Relaxed point defects in AgO (P21/c)

Each is one defect in a periodic cell, named by the atoms that it adds and removes. Nearby atoms may have rearranged, and its site needn't be the most stable one. Unless it was free, the lattice is the bulk crystal's, which may come from another functional.

One O vacancy (Ag48O47), relaxed in r2SCAN:
95
Lattice="-9.9564 0 -5.2944 7.4259 7.0604 -5.2858 7.4259 -7.0604 -5.2858" pbc="T T T"
O 2.788 -0.547 -14.36
Ag 6.937 0.099 -13.387
Ag 4.117 1.804 -13.339
Ag 4.108 -1.725 -13.2
O -0.383 -2.963 -12.079
O -0.388 0.572 -12.07
O 5.362 0.656 -12.143
O -0.373 4.068 -12.059
O 1.898 -1.19 -11.746
O 7.72 -1.166 -11.741
O 1.926 2.336 -11.749
Ag -2.461 -3.679 -10.613
Ag 3.236 -3.582 -10.6
Ag 0.347 -1.805 -10.588
Ag 6.164 -1.763 -10.592
Ag 3.252 -0.042 -10.587
Ag 9.048 -0.024 -10.571
Ag 0.359 1.747 -10.588
Ag 6.119 1.752 -10.6
Ag 3.259 3.518 -10.583
Ag 0.391 5.26 -10.607
Ag 0.224 -5.436 -10.51
Ag -2.366 -6.87 -10.353
O -1.216 -2.418 -9.439
O 4.583 -2.387 -9.444
O 10.449 -2.341 -9.414
O 4.577 1.139 -9.431
O -1.202 1.162 -9.42
O 10.39 1.164 -9.417
O -1.183 4.725 -9.439
O 4.581 4.709 -9.409
O 1.137 6.491 -9.186
O 1.027 -4.214 -9.068
O 6.907 -4.114 -9.103
O 1.086 -0.636 -9.104
O 6.888 -0.599 -9.094
O 1.102 2.933 -9.113
O 6.862 2.893 -9.094
Ag 8.244 -1.775 -7.951
Ag -3.349 -1.723 -7.964
Ag 2.425 -5.316 -7.919
Ag -0.484 -3.547 -7.922
Ag 5.341 -3.531 -7.948
Ag 2.433 -1.794 -7.941
Ag -0.461 -0.015 -7.939
Ag 5.327 -0.008 -7.934
Ag 11.136 -0.003 -7.931
Ag 8.211 1.735 -7.93
Ag -3.372 1.766 -7.915
Ag 2.434 1.765 -7.941
Ag -6.233 3.517 -7.937
Ag -0.445 3.546 -7.949
Ag 5.327 3.541 -7.929
Ag 11.139 3.508 -7.939
Ag 2.426 5.355 -7.908
O 3.793 -6.476 -6.78
O -2.036 -2.909 -6.775
O 3.786 -2.947 -6.775
O -2.01 0.599 -6.775
O 3.767 0.597 -6.772
O -1.996 4.13 -6.788
O 3.814 4.204 -6.755
O 6.078 -4.736 -6.475
O -5.492 -1.187 -6.486
O 0.277 -1.188 -6.453
O -5.527 2.314 -6.471
O 0.295 2.384 -6.457
O 0.262 -4.703 -6.442
O 6.074 -1.172 -6.445
O 6.063 2.372 -6.444
O 6.176 5.991 -6.381
Ag 4.516 -5.299 -5.303
Ag 1.605 -3.538 -5.273
Ag -1.28 -1.764 -5.281
Ag 4.511 -1.763 -5.29
Ag -4.173 0 -5.294
Ag 1.618 -0.01 -5.297
Ag 7.412 -0.005 -5.285
Ag -1.258 1.766 -5.295
Ag 4.503 1.771 -5.286
Ag 1.651 3.575 -5.304
Ag 7.4 3.563 -5.286
Ag 4.599 5.343 -5.269
O 2.96 -2.371 -4.124
O -2.809 1.142 -4.13
O 2.933 1.175 -4.12
O 5.269 -4.104 -3.842
O -0.506 -0.615 -3.793
O 5.234 -0.565 -3.814
O 5.27 2.935 -3.815
Ag 0.799 1.74 -2.67
Ag 0.797 -1.802 -2.6
Ag -2.045 0.006 -2.624
Ag 3.664 -0.01 -2.636
O 2.01 0.459 -1.473
